Relaxed point defects in La2BN3 (P21/c)

Each is one defect in a periodic cell, named by the atoms that it adds and removes. Nearby atoms may have rearranged, and its site needn't be the most stable one. Unless it was free, the lattice is the bulk crystal's, which may come from another functional.

One N vacancy (B16La32N47), relaxed in r2SCAN:
95
Lattice="1.0769 -8.8407 -7.0582 -1.0769 -8.8407 7.0582 -7.9249 0 -21.2938" pbc="T T T"
B -6.508 -9.633 -23.111
N -7.597 -10.53 -22.644
N -6.289 -8.414 -22.305
La -6.791 -6.295 -21.25
La -6.9 -9.903 -20.241
N -4.103 -9.257 -20.207
N -5.617 -12.125 -20.113
B -6.818 -12.716 -19.485
B -6.778 -3.875 -19.489
N -8.142 -12.068 -19.438
N -8.12 -3.255 -19.436
N -6.692 -14.016 -18.77
N -6.638 -5.19 -18.806
N -4.343 -7.726 -18.068
La -4.466 -10.32 -17.905
La -6.91 -7.34 -17.555
La -6.924 -16.179 -17.544
N -6.965 -9.941 -17.346
N -6.874 -1.106 -17.323
La -7.199 -12.622 -16.663
N -4.716 -12.496 -16.668
La -7.123 -3.753 -16.713
B -4.582 -13.804 -15.953
B -7.574 -9.613 -16.025
B -4.517 -4.94 -15.991
N -3.105 -10.043 -15.854
N -8.651 -10.497 -15.51
N -5.79 -14.409 -15.363
N -5.721 -5.56 -15.411
La -4.421 -7.765 -15.305
N -7.296 -8.397 -15.239
La -4.614 -11.379 -14.236
La -7.768 -6.266 -14.201
La -4.631 -2.541 -14.216
La -7.967 -9.902 -13.157
N -5.044 -9.176 -13.202
La -2.082 -9.552 -13.104
N -6.652 -12.074 -12.993
B -2.542 -12.476 -12.461
B -4.827 -8.046 -12.368
B -4.846 -16.9 -12.347
N -3.609 -11.582 -11.943
N -3.66 -2.772 -11.938
La -5.241 -13.886 -11.758
La -5.286 -5.001 -11.687
N -2.513 -4.984 -11.728
N -5.33 -7.657 -11.077
La -5.464 -10.309 -10.856
La -2.795 -7.038 -10.562
N -5.735 -12.486 -9.658
La -2.875 -12.19 -9.612
La -2.949 -3.364 -9.56
N -1.625 -9.957 -9.452
N -4.253 -14.4 -8.919
N -4.329 -5.594 -8.917
B -2.823 -9.379 -8.814
N -4.15 -10.024 -8.75
N -2.759 -16.925 -8.111
La -0.198 -8.187 -8.113
N -2.688 -8.075 -8.112
La -5.58 -7.773 -8.137
La -0.463 -11.773 -7.271
La -2.862 -14.739 -6.923
La -2.952 -5.912 -6.912
N -2.983 -3.303 -6.708
N -2.889 -12.154 -6.571
N -0.699 -9.603 -6.045
La -3.185 -9.498 -6.01
N -4.836 -7.198 -5.819
B -3.681 -12.523 -5.375
N 0.761 -7.665 -5.362
B -0.569 -8.306 -5.324
N -1.83 -16.504 -4.848
N -1.775 -7.71 -4.722
La -0.519 -14.335 -4.582
La -0.49 -5.48 -4.635
N -3.352 -4.848 -4.607
La -0.692 -10.737 -3.597
La -3.829 -6.969 -3.551
La -0.616 -1.84 -3.576
N -1.291 -12.872 -2.564
N -1.156 -3.97 -2.547
N -2.741 -9.956 -2.414
N 0.207 -14.89 -2.264
N 0.198 -6.073 -2.271
B -3.946 -9.377 -1.784
B -0.893 -5.199 -1.779
B -0.905 -14.051 -1.746
La -1.3 -8.219 -1.154
N -1.553 -5.551 -0.49
N -1.473 -14.379 -0.41
La -1.539 -11.784 -0.219
N -1.766 -9.597 0.972
B -1.678 -8.284 1.671
N -0.345 -7.648 1.694
